Relaxed structures from a DFT study of F on O's site in amorphous In-Ga-Zn oxide (In:Ga:Zn = 2:2:1)

They can include metastable forms and reference structures, such as a clean host or a free molecule. Learned potentials proposed many of the starting structures, and made any amorphous part.

A periodic cell (FGa28In28O97Zn14, charge +1), relaxed in r2SCAN:
168
Lattice="12.855 0 0 0 12.855 0 0 0 12.855" pbc="T T T"
O 2.037 12.545 0.015
O 5.493 3.821 0.052
Ga 12.405 6.649 0.101
O 1.158 7.429 0.345
O 10.807 7.574 0.324
Zn 7.848 9.687 0.278
O 9.675 4.689 0.467
O 8.403 2.256 0.599
O 8.156 11.649 0.728
Ga 0.41 3.695 0.849
In 7.514 4.609 0.781
O 3.583 1.388 0.935
O 11.61 2.734 0.967
O 3.313 9.091 1.016
O 5.815 9.982 1.055
O 1.007 10.304 1.289
In 6.098 11.968 1.325
O 12.752 0.301 1.424
O 11.022 10.762 1.395
Ga 1.873 0.848 1.547
In 5.359 2.275 1.503
O 12.677 5.327 1.602
O 3.375 5.059 1.824
Ga 1.385 8.574 1.812
O 1.452 2.721 2.027
O 8.463 8.963 1.978
Zn 10.761 4.945 2.057
O 7.559 6.166 2.145
Ga 12.722 11.416 2.122
In 10.584 8.482 2.202
Ga 11.533 1.35 2.322
Ga 4.427 9.678 2.446
O 9.865 0.595 2.511
O 6.558 0.807 2.46
O 6.917 3.558 2.57
In 9.291 11.384 2.597
Ga 7.141 7.881 2.704
In 8.354 1.993 2.825
O 5.312 8.071 2.875
O 12.598 8.546 2.948
Ga 2.836 3.591 2.969
Zn 4.123 6.504 2.991
O 4.74 11.555 2.983
O 1.968 0.008 3.157
Zn 0.965 5.894 3.193
O 10.399 6.55 3.231
O 2.171 7.441 3.189
O 9.718 3.679 3.301
O 4.366 2.7 3.352
O 10.095 9.813 3.843
O 3.063 9.927 3.842
In 8.563 5.476 3.889
O 7.695 11.519 3.909
O 12.312 11.728 3.874
O 11.974 1.858 4.024
Ga 3.111 11.815 4.155
O 2.289 4.768 4.285
In 6.022 0.025 4.365
In 5.899 3.631 4.483
O 7.728 7.479 4.508
O 12.608 5.127 4.56
O 5.1 5.701 4.565
Ga 2.194 8.568 4.723
O 7.306 1.791 4.811
In 11.994 9.877 4.752
In 0.57 0.527 4.868
Ga 11.344 6.403 4.904
In 10.924 3.312 5.094
Zn 9.21 8.559 5.097
O 1.729 2.297 5.173
O 4.16 0.094 5.365
O 7.394 4.785 5.541
O 10.054 5.264 5.592
O 1.832 11.844 5.557
Ga 1.059 3.991 5.651
O 11.119 8.023 5.67
Ga 8.11 11.363 5.705
O 3.374 7.655 5.783
O 0.819 9.118 5.842
In 3.609 5.498 5.991
O 9.384 12.732 5.998
Zn 3.318 1.786 6.169
In 6.501 6.737 6.181
Ga 8.34 1.412 6.295
O 4.884 3.046 6.252
O 6.524 12.062 6.288
O 8.538 9.766 6.43
O 9.424 2.894 6.527
O 12.377 3.421 6.647
O 11.342 10.429 6.804
O 2.015 4.846 7.021
Ga 8.767 4.752 6.963
Zn 4.703 11.815 6.956
O 12.798 0.168 7.071
In 1.222 10.962 7.242
O 8.294 6.638 7.34
O 5.73 8.409 7.277
Ga 3.874 8.562 7.311
Ga 12.215 8.395 7.357
O 12.714 6.641 7.505
In 10.827 12.514 7.527
O 5.1 5.463 7.568
O 3.408 10.328 7.581
Ga 5.828 3.729 7.688
Ga 9.739 9.77 7.801
O 2.317 1.924 7.92
O 7.927 1.147 8.037
Zn 11.913 4.929 7.953
In 0.197 2.047 8.209
O 7.562 3.973 8.265
Zn 1.544 6.307 8.328
O 10.594 8.266 8.415
O 10.05 5.006 8.52
O 3.126 7.457 8.542
O 0.42 9.522 8.505
O 10.799 1.471 8.684
Ga 9.494 6.814 8.712
O 4.843 12.31 8.814
O 9.848 11.248 8.929
Ga 6.412 8.52 9.026
O 5.371 2.543 9.094
In 9.046 2.653 9.086
O 0.224 3.992 9.203
O 8.08 9.244 9.151
F 1.869 11.818 9.25
In 6.478 0.519 9.31
In 3.31 2.585 9.521
In 4.34 6.299 9.704
O 6.353 6.788 9.658
In 3.786 10.798 9.803
O 5.069 9.209 10.122
Ga 8.57 10.689 10.159
O 0.196 1.571 10.311
O 1.753 6.121 10.306
Ga 0.346 9.715 10.336
Zn 11.199 1.405 10.609
O 7.529 1.926 10.62
O 4.107 4.327 10.563
O 9.456 6.918 10.617
O 7.453 11.99 10.663
O 3.173 1.036 10.831
Ga 0.623 4.754 10.777
In 6.208 3.543 10.878
In 1.242 0.054 11.018
O 10.156 3.143 10.977
O 12.227 8.363 11.04
O 2.104 9.574 10.987
O 12.606 11.352 11.048
Zn 7.465 6.795 11.223
Zn 10.04 5.127 11.303
Ga 10.479 8.266 11.438
O 7.634 4.905 11.545
Zn 2.103 7.647 11.467
O 9.594 9.931 11.601
O 11.997 5.385 11.695
O 4 6.907 11.82
O 10.177 0.45 11.933
O 4.118 11.277 11.86
In 8.02 0.528 12.195
O 6.968 8.281 12.218
Ga 3.955 0.273 12.311
O 1.544 4.032 12.278
In 4.956 8.859 12.279
In 10.968 11.449 12.307
In 3.559 4.933 12.612
O 5.831 0.624 12.689
Ga 10.011 2.888 12.819
Zn 2.414 10.566 12.798

A periodic cell (FGa28In28O97Zn14, charge +1), relaxed in HSE06:
168
Lattice="12.855 0 0 0 12.855 0 0 0 12.855" pbc="T T T"
O 2.009 12.565 0.007
O 5.465 3.791 0.063
Ga 12.396 6.641 0.119
O 10.814 7.586 0.321
Zn 7.813 9.675 0.309
O 1.132 7.45 0.35
O 9.664 4.681 0.467
O 8.414 2.234 0.603
O 8.151 11.646 0.741
Ga 0.412 3.694 0.847
In 7.508 4.595 0.798
O 3.607 1.325 0.975
O 11.61 2.736 0.967
O 3.327 9.101 0.995
O 5.804 10.004 1.026
O 1.032 10.324 1.328
In 6.097 11.976 1.325
O 11.025 10.791 1.381
O 12.76 0.314 1.46
In 5.357 2.259 1.515
Ga 1.876 0.836 1.561
O 12.673 5.321 1.601
O 3.372 5.076 1.808
Ga 1.355 8.584 1.817
O 1.479 2.726 2.002
O 8.454 8.919 1.981
Zn 10.752 4.93 2.062
Ga 12.713 11.424 2.127
O 7.551 6.131 2.171
In 10.566 8.471 2.201
Ga 11.535 1.362 2.335
Ga 4.432 9.685 2.431
O 9.87 0.607 2.53
O 6.556 0.803 2.464
O 6.917 3.537 2.566
In 9.305 11.405 2.587
Ga 7.14 7.847 2.72
In 8.35 1.986 2.829
O 5.316 8.073 2.848
O 12.57 8.552 2.931
Ga 2.845 3.611 2.95
Zn 4.127 6.508 2.99
O 4.758 11.548 2.98
O 1.976 0.018 3.179
Zn 0.968 5.899 3.198
O 10.39 6.543 3.232
O 2.155 7.465 3.187
O 4.372 2.732 3.342
O 9.717 3.673 3.311
O 10.095 9.818 3.818
O 3.086 9.939 3.848
In 8.571 5.464 3.904
O 7.725 11.533 3.903
O 12.332 11.715 3.887
O 11.979 1.863 4.036
Ga 3.122 11.823 4.161
O 2.288 4.767 4.272
In 6.035 0.011 4.361
In 5.902 3.63 4.486
O 7.725 7.462 4.52
O 12.614 5.144 4.566
O 5.094 5.693 4.569
Ga 2.207 8.586 4.717
In 11.983 9.872 4.744
O 7.314 1.776 4.801
In 0.575 0.528 4.879
Ga 11.336 6.399 4.9
In 10.926 3.304 5.103
Zn 9.205 8.568 5.079
O 1.725 2.296 5.191
O 4.18 0.089 5.357
O 7.399 4.777 5.535
Ga 1.065 3.994 5.643
O 10.059 5.254 5.589
O 1.852 11.871 5.585
O 11.122 8.021 5.655
Ga 8.121 11.366 5.697
O 3.371 7.665 5.782
O 0.824 9.14 5.817
In 3.613 5.517 5.991
O 9.38 12.73 6.025
Zn 3.328 1.793 6.166
In 6.516 6.716 6.201
Ga 8.339 1.411 6.292
O 4.922 3.021 6.254
O 6.528 12.041 6.265
O 8.54 9.769 6.415
O 9.424 2.889 6.509
O 12.384 3.429 6.644
O 11.335 10.412 6.794
Ga 8.781 4.74 6.967
O 2.017 4.869 6.996
Zn 4.723 11.818 6.959
O 12.776 0.202 7.059
In 1.263 10.93 7.227
O 8.293 6.616 7.348
O 5.74 8.391 7.283
Ga 3.893 8.551 7.31
Ga 12.194 8.414 7.355
O 5.117 5.451 7.544
O 12.711 6.669 7.519
In 10.834 12.514 7.527
O 3.425 10.313 7.591
Ga 5.845 3.722 7.688
Ga 9.73 9.774 7.788
O 2.326 1.958 7.931
O 7.875 1.169 8.021
Zn 11.929 4.937 7.951
In 0.21 2.055 8.197
O 7.58 3.965 8.262
Zn 1.545 6.319 8.321
O 10.574 8.27 8.402
O 10.065 5.018 8.509
O 3.155 7.43 8.528
O 0.414 9.542 8.491
O 10.751 1.462 8.682
Ga 9.501 6.807 8.706
O 4.854 12.311 8.822
O 9.845 11.247 8.91
Ga 6.403 8.523 9.037
O 5.38 2.561 9.113
In 9.016 2.627 9.093
O 8.061 9.259 9.148
O 0.225 3.99 9.211
F 1.885 11.822 9.249
In 6.48 0.514 9.323
In 3.329 2.586 9.522
In 4.336 6.295 9.723
O 6.333 6.795 9.665
In 3.797 10.801 9.806
O 5.064 9.215 10.139
Ga 8.579 10.691 10.152
O 0.176 1.534 10.27
O 1.749 6.132 10.302
Ga 0.344 9.728 10.326
Zn 11.182 1.399 10.593
O 7.517 1.919 10.628
O 4.104 4.331 10.566
O 9.456 6.911 10.615
O 7.476 12.001 10.655
Ga 0.627 4.768 10.773
O 3.157 1.08 10.857
In 6.193 3.522 10.91
In 1.245 0.063 11.009
O 10.136 3.137 10.983
O 12.213 8.384 11.015
O 2.094 9.574 10.981
O 12.613 11.356 11.055
Zn 7.462 6.787 11.219
Zn 10.058 5.121 11.303
Ga 10.478 8.264 11.432
Zn 2.09 7.652 11.477
O 7.582 4.899 11.581
O 9.601 9.931 11.585
O 12.005 5.394 11.696
O 3.988 6.895 11.824
O 4.085 11.307 11.839
O 10.172 0.426 11.921
In 8.024 0.517 12.199
O 6.953 8.268 12.226
Ga 3.95 0.28 12.31
O 1.54 4.05 12.278
In 4.952 8.835 12.287
In 10.967 11.437 12.289
In 3.558 4.928 12.61
O 5.836 0.611 12.687
Ga 10.005 2.887 12.822
Zn 2.405 10.575 12.792

A periodic cell (FGa28In28O97Zn14, charge -1), relaxed in r2SCAN:
168
Lattice="12.855 0 0 0 12.855 0 0 0 12.855" pbc="T T T"
O 5.468 3.791 0.049
Ga 12.412 6.506 0.211
O 1.113 7.429 0.327
O 10.852 7.545 0.322
Zn 7.797 9.718 0.28
O 9.706 4.578 0.472
O 8.314 2.3 0.635
Ga 0.401 3.4 0.556
In 7.586 4.516 0.79
O 8.029 11.642 0.768
O 3.248 9.131 0.99
O 5.745 9.991 1.029
O 3.691 1.009 1.116
O 0.961 10.326 1.231
O 11.428 2.751 1.26
In 5.924 12 1.262
O 10.945 10.769 1.356
O 12.674 0.235 1.478
Ga 1.825 0.745 1.497
In 5.335 2.245 1.489
O 12.725 5.144 1.537
O 3.44 5.061 1.839
Ga 1.391 8.596 1.762
O 1.534 2.639 1.859
O 8.432 8.918 1.951
Zn 10.835 4.649 2.065
O 7.57 6.111 2.149
Ga 12.627 11.334 2.126
In 10.567 8.415 2.196
Ga 11.465 1.27 2.408
Ga 4.396 9.639 2.417
O 6.531 0.768 2.454
O 9.798 0.512 2.608
O 6.893 3.525 2.59
In 9.212 11.313 2.577
Ga 7.139 7.82 2.706
In 8.328 1.956 2.839
O 5.309 8.044 2.845
Ga 2.827 3.56 2.886
O 12.588 8.609 2.914
Zn 4.126 6.484 3.012
O 4.754 11.484 3.028
Zn 0.983 5.77 3.088
O 2.121 7.391 3.149
O 1.942 12.796 3.136
O 10.454 6.449 3.199
O 4.351 2.686 3.339
O 9.674 3.604 3.406
O 10.071 9.751 3.823
O 3.014 9.882 3.792
In 8.607 5.435 3.889
O 12.298 11.663 3.893
O 7.697 11.46 3.977
O 11.949 1.775 4.104
Ga 3.125 11.778 4.122
O 2.31 4.71 4.251
In 6.058 12.826 4.362
In 5.911 3.632 4.462
O 7.747 7.436 4.508
O 12.636 5.063 4.551
O 5.132 5.695 4.567
Ga 2.155 8.517 4.676
In 0.583 0.452 4.827
O 7.318 1.744 4.843
In 11.964 9.828 4.764
Ga 11.37 6.345 4.883
Zn 9.218 8.523 5.116
O 1.72 2.25 5.156
In 10.952 3.255 5.16
O 4.194 0.086 5.329
Ga 1.088 3.96 5.625
O 7.433 4.755 5.565
O 10.1 5.213 5.617
O 11.117 7.964 5.649
O 1.891 11.829 5.551
O 3.394 7.645 5.716
O 0.822 9.087 5.829
Ga 8.13 11.349 5.765
Zn 3.389 1.786 6.047
In 3.639 5.476 5.981
O 9.42 12.693 6.081
O 4.913 3.086 6.23
In 6.558 6.704 6.213
Ga 8.356 1.373 6.329
O 6.547 12.075 6.339
O 8.524 9.723 6.442
O 9.463 2.838 6.588
O 12.46 3.364 6.706
O 11.319 10.334 6.828
O 12.787 0.063 6.994
Ga 8.826 4.719 6.999
O 2.005 4.882 6.997
Zn 4.708 11.866 6.97
O 5.784 8.426 7.236
Ga 3.936 8.596 7.208
In 1.264 10.929 7.219
O 8.339 6.605 7.379
Ga 12.17 8.422 7.382
O 5.145 5.476 7.546
O 12.678 6.643 7.522
O 3.452 10.344 7.518
Ga 5.89 3.748 7.667
In 10.848 12.53 7.652
O 2.483 1.989 7.814
Ga 9.696 9.748 7.839
Zn 12.002 4.865 7.999
O 7.982 1.083 8.086
In 0.398 1.857 8.113
Zn 1.567 6.464 8.211
O 7.618 3.939 8.285
O 3.178 7.505 8.442
O 10.576 8.254 8.442
O 10.124 4.992 8.518
O 0.436 9.535 8.5
O 10.944 1.505 8.833
Ga 9.546 6.766 8.763
O 4.802 12.367 8.839
Ga 6.405 8.579 9.016
O 9.857 11.233 8.954
O 5.426 2.562 9.062
In 9.078 2.568 9.16
O 8.071 9.3 9.155
F 1.863 11.838 9.185
In 6.473 0.524 9.34
O 0.121 3.815 9.404
In 3.382 2.683 9.461
O 6.351 6.851 9.646
In 4.332 6.385 9.695
In 3.695 10.839 9.778
O 5.021 9.268 10.06
O 1.761 6.214 10.168
Ga 8.596 10.695 10.22
Ga 0.303 9.93 10.312
Zn 11.779 2.46 10.405
O 4.188 4.422 10.512
O 7.516 1.94 10.643
O 9.481 6.958 10.665
O 7.466 12.003 10.676
Ga 0.72 4.859 10.798
In 0.997 0.586 10.927
O 3.128 1.301 10.906
In 6.223 3.578 10.874
O 10.086 3.242 10.984
O 12.247 8.528 10.994
O 2.063 9.642 10.955
O 12.548 11.569 10.988
Zn 7.467 6.854 11.225
Zn 1.97 7.713 11.423
Zn 10.019 5.175 11.458
Ga 10.543 8.329 11.474
O 7.587 4.976 11.582
O 12.024 5.455 11.623
O 9.633 10.004 11.649
O 3.948 7.005 11.783
O 4.078 11.309 11.847
O 0.032 2.244 11.967
O 6.928 8.396 12.113
Ga 3.865 0.297 12.247
In 7.952 0.534 12.245
O 10.079 0.675 12.185
In 4.893 8.94 12.224
O 1.691 4.32 12.297
In 10.985 11.685 12.323
O 5.8 0.652 12.609
In 3.637 5.037 12.62
Zn 2.296 10.68 12.717
O 1.901 12.661 12.687
Ga 10.049 2.605 12.79

A periodic cell (FGa28In28O97Zn14, charge -1), relaxed in HSE06:
168
Lattice="12.855 0 0 0 12.855 0 0 0 12.855" pbc="T T T"
O 5.427 3.753 0.059
Ga 12.404 6.511 0.224
O 1.09 7.449 0.33
O 10.851 7.557 0.321
Zn 7.756 9.7 0.32
Ga 0.399 3.404 0.546
O 9.692 4.572 0.475
O 8.316 2.289 0.643
In 7.588 4.495 0.81
O 8.022 11.632 0.788
O 3.25 9.135 0.978
O 5.724 10.008 1.004
O 3.701 0.976 1.129
O 11.422 2.748 1.258
O 0.984 10.35 1.258
O 10.949 10.814 1.336
In 5.927 12.002 1.282
O 12.695 0.257 1.516
Ga 1.829 0.747 1.508
In 5.328 2.223 1.501
O 12.717 5.145 1.535
O 1.554 2.649 1.832
O 3.435 5.078 1.824
Ga 1.378 8.609 1.76
O 8.423 8.862 1.952
Zn 10.827 4.633 2.064
Ga 12.622 11.348 2.122
O 7.561 6.068 2.183
In 10.549 8.392 2.2
Ga 11.47 1.285 2.42
Ga 4.396 9.64 2.406
O 6.528 0.764 2.465
O 9.807 0.528 2.622
O 6.887 3.499 2.589
In 9.235 11.34 2.569
Ga 7.136 7.78 2.726
In 8.326 1.951 2.849
O 5.313 8.044 2.823
Ga 2.833 3.581 2.864
O 12.564 8.618 2.888
Zn 4.128 6.486 3.006
O 4.773 11.472 3.034
Zn 0.976 5.772 3.098
O 2.102 7.41 3.147
O 10.446 6.439 3.204
O 1.958 12.812 3.153
O 4.35 2.71 3.326
O 9.677 3.595 3.418
O 10.072 9.755 3.792
O 3.027 9.893 3.788
In 8.618 5.417 3.907
O 12.317 11.649 3.897
O 7.736 11.48 3.974
O 11.956 1.774 4.116
Ga 3.134 11.785 4.126
O 2.3 4.703 4.236
In 6.075 12.813 4.367
In 5.909 3.638 4.457
O 7.746 7.418 4.523
O 12.636 5.061 4.561
O 5.117 5.679 4.563
Ga 2.166 8.533 4.666
In 11.961 9.815 4.745
In 0.587 0.448 4.833
O 7.336 1.721 4.835
Ga 11.364 6.333 4.884
Zn 9.217 8.531 5.096
O 1.725 2.236 5.172
In 10.964 3.243 5.175
O 4.212 0.071 5.324
Ga 1.098 3.946 5.625
O 7.438 4.748 5.559
O 10.107 5.198 5.619
O 11.116 7.956 5.624
O 1.901 11.842 5.566
O 3.4 7.66 5.705
O 0.826 9.099 5.802
Ga 8.146 11.354 5.761
Zn 3.413 1.788 6.035
In 3.64 5.51 5.98
O 9.42 12.695 6.121
O 4.98 3.031 6.225
In 6.578 6.682 6.236
Ga 8.356 1.377 6.332
O 6.552 12.046 6.319
O 8.542 9.73 6.428
O 9.467 2.832 6.571
O 12.48 3.344 6.715
O 11.334 10.298 6.811
O 12.77 0.073 6.999
Ga 8.844 4.704 7.007
O 2.013 4.901 6.968
Zn 4.726 11.849 6.971
O 5.795 8.407 7.242
Ga 3.954 8.585 7.206
In 1.275 10.909 7.203
O 8.341 6.58 7.391
Ga 12.16 8.434 7.372
O 5.169 5.454 7.506
O 12.678 6.662 7.517
O 3.466 10.325 7.518
Ga 5.913 3.734 7.661
In 10.847 12.569 7.677
O 2.52 2.036 7.811
Ga 9.714 9.755 7.817
Zn 12.015 4.863 7.981
O 7.929 1.106 8.077
In 0.456 1.828 8.139
Zn 1.563 6.463 8.209
O 7.638 3.927 8.284
O 3.21 7.457 8.411
O 10.565 8.255 8.431
O 10.143 5.003 8.508
O 0.435 9.545 8.489
Ga 9.559 6.761 8.759
O 4.819 12.356 8.843
O 10.871 1.504 8.858
O 9.863 11.233 8.931
Ga 6.395 8.582 9.025
O 5.439 2.583 9.083
O 8.051 9.318 9.146
F 1.886 11.826 9.15
In 9.037 2.544 9.189
In 6.469 0.521 9.357
O 0.127 3.846 9.406
In 3.406 2.679 9.468
In 4.322 6.392 9.725
O 6.328 6.856 9.65
In 3.697 10.842 9.775
O 5.002 9.265 10.067
O 1.754 6.233 10.168
Ga 8.604 10.698 10.202
Ga 0.294 9.944 10.3
Zn 11.766 2.51 10.368
O 4.182 4.429 10.513
O 7.489 1.933 10.663
O 9.475 6.954 10.664
O 7.496 12.019 10.667
Ga 0.716 4.882 10.8
In 0.99 0.637 10.918
O 3.144 1.343 10.933
In 6.198 3.564 10.91
O 2.047 9.65 10.948
O 10.061 3.242 10.992
O 12.23 8.55 10.979
O 12.545 11.576 10.988
Zn 7.458 6.85 11.221
Zn 1.953 7.726 11.431
Zn 10.032 5.174 11.472
Ga 10.537 8.33 11.47
O 7.522 4.977 11.626
O 12.024 5.475 11.628
O 9.641 10.011 11.624
O 3.939 6.995 11.794
O 4.047 11.328 11.824
O 0.003 2.277 11.955
O 6.907 8.393 12.111
O 10.06 0.658 12.203
In 4.882 8.927 12.225
Ga 3.855 0.299 12.251
In 7.944 0.523 12.26
O 1.684 4.34 12.295
In 10.974 11.678 12.294
O 5.803 0.625 12.624
In 3.629 5.026 12.618
Zn 2.276 10.701 12.701
O 1.883 12.697 12.675
Ga 10.046 2.59 12.789

A periodic cell (Ga28In28O98Zn14), relaxed in r2SCAN:
168
Lattice="12.855 0 0 0 12.855 0 0 0 12.855" pbc="T T T"
O 5.901 0.512 0.021
O 5.417 3.705 0.235
Ga 12.478 6.451 0.167
O 1.143 7.418 0.338
O 10.89 7.463 0.334
Zn 7.812 9.583 0.315
Ga 0.443 3.261 0.448
O 9.665 4.515 0.438
O 8.323 2.223 0.69
In 7.518 4.387 0.688
O 8.12 11.548 0.852
O 3.274 9.11 1.044
O 11.503 2.68 1.132
O 5.797 9.938 1.069
O 0.997 10.325 1.193
O 3.764 0.779 1.283
O 10.943 10.698 1.426
O 12.74 0.163 1.477
Ga 1.876 0.664 1.512
O 12.736 5.097 1.5
In 6.057 11.904 1.515
In 5.36 2.115 1.623
O 1.591 2.565 1.784
O 3.365 5.107 1.809
Ga 1.435 8.598 1.773
Zn 10.859 4.679 1.981
O 8.459 8.869 2.001
O 7.553 6.032 2.065
Ga 12.642 11.249 2.141
In 10.6 8.428 2.192
Ga 11.524 1.241 2.362
Ga 4.413 9.587 2.475
O 9.851 0.499 2.617
O 6.927 3.458 2.639
O 6.605 0.725 2.665
Ga 7.136 7.743 2.658
In 9.232 11.307 2.704
Ga 2.838 3.57 2.798
In 8.386 1.947 2.939
O 5.315 7.992 2.851
O 12.616 8.715 2.917
Zn 0.995 5.754 3.006
Zn 4.084 6.489 3.01
O 10.48 6.474 3.146
O 2.101 7.38 3.184
O 4.86 11.359 3.208
O 2.012 12.764 3.19
O 9.735 3.626 3.314
O 4.322 2.693 3.38
In 8.63 5.447 3.813
O 2.978 9.846 3.81
O 10.083 9.756 3.869
O 12.307 11.657 3.892
O 12.014 1.807 4.027
O 2.292 4.668 4.191
O 7.783 11.55 4.22
Ga 3.195 11.723 4.179
In 5.925 3.687 4.463
O 12.625 5.111 4.492
O 7.748 7.428 4.473
In 6.19 0.051 4.606
O 5.112 5.721 4.56
Ga 2.113 8.503 4.727
In 0.604 0.411 4.777
Ga 11.364 6.406 4.841
In 11.979 9.846 4.815
In 11.003 3.33 5.033
O 7.455 1.751 5.056
Zn 9.176 8.544 5.129
O 1.618 2.248 5.275
O 4.3 0.044 5.449
O 7.46 4.793 5.475
Ga 1.057 4.042 5.55
O 10.1 5.277 5.555
O 1.963 11.815 5.601
O 11.116 7.995 5.66
O 3.352 7.637 5.778
Zn 3.386 1.809 5.92
O 0.8 9.078 5.901
In 3.624 5.442 5.956
Ga 8.259 11.452 5.995
O 4.795 3.182 6.154
In 6.556 6.697 6.193
O 9.551 12.757 6.35
O 9.623 2.96 6.531
O 8.545 9.746 6.499
Ga 8.562 1.502 6.566
O 12.411 3.489 6.651
O 6.723 12.219 6.763
O 12.83 0.098 6.868
Ga 8.835 4.718 6.923
O 1.958 4.912 6.942
O 11.325 10.344 6.886
Zn 4.81 11.771 7.048
O 5.779 8.431 7.241
O 8.354 6.626 7.332
Ga 3.926 8.571 7.259
Ga 12.246 8.463 7.383
In 1.388 11.157 7.407
O 5.059 5.501 7.561
O 12.698 6.673 7.585
O 3.508 10.361 7.616
O 2.514 1.867 7.738
Ga 5.664 3.725 7.716
In 0.488 1.998 7.81
In 11.069 12.399 7.816
Ga 9.729 9.702 7.882
Zn 11.928 4.928 8.006
O 7.457 3.997 8.067
Zn 1.613 6.448 8.217
O 8.421 1.378 8.405
O 10.62 8.221 8.463
O 0.451 9.685 8.543
O 10.027 4.979 8.57
O 3.176 7.568 8.562
Ga 9.5 6.786 8.766
O 5.368 2.348 8.906
O 4.892 12.377 8.942
Ga 6.417 8.565 9.023
O 9.893 11.184 9.031
In 6.777 0.414 9.143
In 3.57 1.148 9.24
O 8.114 9.227 9.173
O 12.15 0.927 9.278
O 0.084 3.742 9.322
O 2.058 12.261 9.422
O 6.381 6.848 9.627
In 8.452 3.215 9.689
In 4.377 6.315 9.682
In 3.625 10.752 9.865
O 5.123 9.336 10.114
O 1.751 6.166 10.163
Ga 8.613 10.603 10.257
Zn 11.734 2.508 10.35
Ga 0.262 9.795 10.378
O 4.209 4.517 10.647
Ga 0.782 4.749 10.721
O 9.446 6.879 10.686
O 7.513 11.946 10.667
O 7.25 1.835 10.781
In 0.705 0.243 10.958
O 10.085 3.184 10.997
O 12.216 8.363 10.961
O 2.032 9.61 10.991
In 5.564 3.031 11.065
O 12.411 11.358 11.139
O 3.928 1.585 11.191
Zn 7.395 6.593 11.238
O 7.501 4.634 11.362
Zn 2.018 7.656 11.42
Zn 10.122 5.182 11.511
Ga 10.518 8.223 11.499
O 12.081 5.349 11.6
O 9.586 9.885 11.712
O 0.137 2.093 11.793
O 3.935 7.057 11.784
O 4.109 11.235 11.902
O 10.053 0.615 12.179
O 6.947 8.147 12.239
In 7.926 0.449 12.294
O 1.67 4.266 12.28
In 4.962 8.881 12.262
Ga 3.992 0.193 12.38
In 10.805 11.58 12.424
In 3.608 5.07 12.606
O 1.992 12.724 12.591
Zn 2.361 10.657 12.747
Ga 10.017 2.544 12.812
